Relaxed surfaces of Sr7Te6Sb2Mg2 (P-3m1)

Miller indices refer to the conventional cell with roughly a = 4.6 Å, c = 31.9 Å. A slab's termination, or an adsorbate's site, needn't be the most stable one. Unless it was free, the lattice is the bulk crystal's, which may come from another functional.

A (10-11) slab (6 Mg, 6 Sb, 21 Sr and 18 Te atoms), relaxed in r2SCAN+rVV10:
51
Lattice="4.6559 0 0 2.328 32.273 0 0 0 28.5821" pbc="T T F"
Te 4.656 21.355 7.885
Sr 2.328 19.262 8.751
Te 4.656 29.38 8.942
Sr 2.328 23.041 9.353
Mg 4.656 14.329 9.762
Sb 4.656 17.068 9.766
Te 2.328 5.131 9.935
Sr 2.328 27.347 9.907
Sr 2.328 31.102 10.382
Sb 2.328 13.089 10.608
Te 4.656 25.065 10.756
Sr 4.656 3.109 10.937
Mg 2.328 16.089 11.042
Sr 4.656 6.843 11.384
Te 2.328 0.836 11.78
Te 2.328 20.839 11.813
Sr 4.656 11.087 11.896
Te 2.328 8.877 12.739
Sr 4.656 18.688 12.756
Te 2.328 28.894 12.856
Sr 4.656 22.703 13.246
Mg 2.328 13.734 13.424
Sr 4.656 26.732 13.772
Te 4.656 4.677 13.873
Sb 2.328 16.559 13.875
Sr 4.656 30.762 14.291
Sb 4.656 12.691 14.707
Te 2.328 24.574 14.709
Sr 2.328 2.518 14.81
Mg 4.656 15.516 15.159
Sr 2.328 6.547 15.336
Te 4.656 0.357 15.726
Sr 2.328 10.562 15.826
Te 4.656 20.373 15.843
Sr 2.328 18.164 16.686
Te 4.656 8.411 16.769
Te 4.656 28.415 16.802
Sr 2.328 22.408 17.198
Mg 4.656 13.161 17.54
Sr 2.328 26.141 17.645
Te 2.328 4.185 17.826
Sb 4.656 16.161 17.974
Sr 2.328 30.422 18.2
Te 4.656 24.12 18.647
Sr 4.656 1.904 18.675
Sb 2.328 12.182 18.816
Mg 2.328 14.921 18.82
Sr 4.656 6.21 19.229
Te 4.656 32.143 19.64
Sr 4.656 9.988 19.832
Te 2.328 7.896 20.697

A (10-12) slab (12 Mg, 12 Sb, 42 Sr and 36 Te atoms), relaxed in r2SCAN+rVV10:
102
Lattice="9.3119 0 0 0 33.02 0 0 0 27.1302" pbc="T T F"
Te -0.001 22.497 8.011
Te 4.655 22.501 8.014
Te 2.339 6.073 8.074
Te 6.976 6.07 8.084
Sr 0.009 32.88 8.232
Sr 2.328 20.314 8.645
Sr 6.982 20.311 8.636
Sr 4.655 3.85 8.77
Sr 0.005 3.977 8.889
Mg 0 15.292 9.046
Mg 4.657 15.291 9.048
Te 7.02 1.623 9.439
Sb -0.001 18.015 9.381
Sb 4.656 18.014 9.381
Te 2.297 1.625 9.45
Sr 0.004 7.62 9.713
Sr 4.655 7.576 9.729
Sb 2.328 13.954 9.724
Sb 6.984 13.954 9.725
Sr 2.324 23.991 9.686
Sr 6.986 23.986 9.684
Te 4.651 30.275 9.871
Te 9.311 30.29 9.929
Mg 2.327 16.884 10.527
Mg 6.984 16.885 10.529
Sr 4.655 11.787 10.745
Sr 0.001 11.792 10.751
Sr 2.386 28.185 10.815
Sr 6.921 28.17 10.768
Te 2.33 9.487 11.312
Te 6.983 9.491 11.306
Te 4.654 25.812 11.327
Te 9.311 25.87 11.288
Sr 2.433 31.997 11.576
Sr 6.874 31.997 11.553
Te 4.653 5.133 11.932
Te 2.327 21.523 11.872
Te 6.984 21.516 11.866
Te 0.004 5.194 11.973
Sr 4.653 19.269 12.549
Sr 2.306 2.885 12.608
Sr 7.007 2.89 12.587
Mg 2.329 14.254 12.595
Mg 6.983 14.255 12.596
Sr 0.002 19.27 12.55
Te -0.001 0.596 13.313
Te 4.657 0.659 13.357
Sb 2.328 17.007 13.393
Sb 6.984 17.01 13.395
Sr 4.669 23.201 13.538
Sr 9.297 23.217 13.517
Sr 2.343 6.848 13.613
Sr 6.971 6.865 13.592
Sb 0 13.058 13.738
Sb 4.656 13.056 13.735
Te 6.983 29.407 13.773
Te 2.329 29.47 13.817
Mg -0.001 15.812 14.535
Mg 4.656 15.81 14.534
Sr 0.022 27.181 14.523
Sr 4.632 27.176 14.543
Sr 2.326 10.796 14.58
Sr 6.987 10.797 14.581
Te 2.324 24.871 15.158
Te 6.987 24.933 15.198
Te 0.001 8.543 15.258
Te 4.656 8.549 15.264
Sr 4.766 31.088 15.577
Sr 9.207 31.089 15.554
Te 2.329 4.196 15.842
Te 6.986 4.253 15.803
Te 4.657 20.575 15.825
Te 9.31 20.579 15.818
Sr 9.254 1.881 16.315
Sr 4.719 1.896 16.363
Sr 2.327 18.274 16.379
Sr 6.985 18.279 16.385
Mg 0.001 13.182 16.603
Mg 4.656 13.18 16.601
Te 2.329 32.795 17.201
Te 6.989 32.81 17.259
Sr 0.004 6.075 17.444
Sr 4.654 6.08 17.446
Sb 0 16.112 17.406
Sb 4.655 16.112 17.405
Sr 2.324 22.446 17.417
Sr 6.985 22.489 17.401
Sb 2.329 12.051 17.75
Sb 6.984 12.052 17.749
Te 0.031 28.441 17.68
Te 4.62 28.443 17.691
Mg 2.328 14.774 18.084
Mg 6.983 14.774 18.082
Sr 2.323 26.088 18.241
Sr 6.985 26.215 18.36
Sr 0 9.752 18.485
Sr 4.658 9.755 18.494
Sr 2.319 30.205 18.898
Te 4.664 23.995 19.046
Te 2.329 7.569 19.119
Te 6.985 7.565 19.116
Te 9.301 23.993 19.056

A (10-13) slab (6 Mg, 6 Sb, 21 Sr and 18 Te atoms), relaxed in r2SCAN+rVV10 with the first 21 atoms held:
51
Lattice="4.6559 0 0 2.328 34.2288 0 0 0 28.7361" pbc="T T F"
Sr 4.656 0.915 12.018
Te 2.328 28.547 12.4
Te 4.656 32.786 12.564
Sr 4.656 26.189 12.946
Te 4.656 19.593 13.327
Sr 4.656 4.679 13.44
Mg 4.656 12.15 13.389
Te 2.328 23.832 13.492
Sr 2.328 17.236 13.874
Sb 2.328 10.816 14.322
Sb 4.656 14.863 14.414
Sr 4.656 29.954 14.368
Sr 4.656 8.443 14.862
Te 4.656 1.847 15.244
Mg 2.328 13.529 15.347
Sr 2.328 21 15.296
Te 2.328 6.086 15.409
Sr 4.656 33.718 15.79
Te 4.656 27.122 16.172
Te 2.328 31.361 16.336
Sr 2.328 24.764 16.718
Te 4.656 4.307 7.923
Sr 2.328 2.001 8.372
Te 2.328 33.989 8.948
Sr 2.328 5.728 9.612
Te 2.328 20.963 9.667
Mg 2.328 13.619 9.95
Sr 4.656 18.68 10.049
Sb 4.656 12.213 10.49
Sb 2.328 16.309 10.559
Sr 2.328 31.44 10.766
Sr 2.328 9.898 11.19
Te 4.656 7.525 11.456
Sr 4.656 22.219 11.505
Mg 4.656 15.051 11.567
Te 2.328 3.183 11.654
Te 4.656 22.496 17.082
Sr 2.328 3.46 17.231
Mg 2.328 10.628 17.17
Te 2.328 18.154 17.28
Sr 4.656 15.781 17.546
Sr 2.328 28.468 17.97
Sb 4.656 9.37 18.177
Sb 2.328 13.466 18.246
Sr 2.328 6.999 18.687
Mg 4.656 12.06 18.786
Te 4.656 4.716 19.069
Sr 4.656 19.951 19.124
Te 2.328 25.919 19.788
Sr 4.656 23.678 20.364
Te 2.328 21.372 20.813

A (10-18) slab (8 Mg, 8 Sb, 28 Sr and 24 Te atoms), relaxed in r2SCAN+rVV10 with the first 34 atoms held:
68
Lattice="4.6559 0 0 0 45.4513 0 0 0 24.9991" pbc="T T F"
Sb 0 8.809 10.541
Te 0 20.213 10.583
Te 0 31.607 10.613
Te 0 43 10.644
Mg 2.328 7.208 10.836
Sr 2.328 11.192 11.034
Sr 0 16.888 11.049
Sr 2.328 22.585 11.064
Sr 0 28.281 11.079
Sr 2.328 33.978 11.095
Sr 0 39.674 11.11
Sr 2.328 45.37 11.125
Mg 2.328 3.903 11.323
Te 0 13.563 11.514
Te 0 24.956 11.545
Sb 0 2.303 11.618
Te 0 36.349 11.576
Sb 2.328 5.947 13.381
Te 2.328 17.352 13.423
Te 2.328 28.745 13.454
Te 2.328 40.138 13.485
Mg 0 4.346 13.676
Sr 0 8.33 13.875
Sr 2.328 14.026 13.889
Sr 0 19.723 13.905
Sr 2.328 25.42 13.92
Sr 0 31.116 13.935
Sr 2.328 36.813 13.95
Sr 0 42.509 13.965
Mg 0 1.042 14.163
Te 2.328 10.701 14.355
Te 2.328 22.094 14.386
Te 2.328 33.488 14.416
Sb 2.328 44.892 14.458
Sb 2.328 11.816 7.693
Te 2.328 23.039 7.816
Te 2.328 34.388 7.847
Te 2.328 0.27 7.859
Mg 0 10.481 8.161
Sr 0 14.121 8.206
Sr 0 2.48 8.291
Sr 0 25.3 8.265
Sr 0 36.654 8.293
Sr 2.328 19.841 8.363
Sr 2.328 31.169 8.407
Sr 2.328 42.506 8.45
Te 2.328 16.588 8.617
Te 2.328 27.88 8.642
Sb 2.328 5.089 8.686
Te 2.328 39.242 8.669
Mg 0 6.542 8.805
Mg 2.328 1.708 16.194
Sb 0 3.16 16.313
Te 0 14.459 16.33
Te 0 25.82 16.357
Te 0 37.113 16.382
Sr 0 11.195 16.549
Sr 0 22.532 16.592
Sr 0 33.86 16.636
Sr 2.328 5.77 16.708
Sr 2.328 17.047 16.706
Sr 2.328 28.401 16.734
Sr 2.328 39.58 16.793
Mg 2.328 43.22 16.839
Te 0 7.979 17.14
Te 0 19.313 17.152
Te 0 30.662 17.184
Sb 0 41.885 17.306
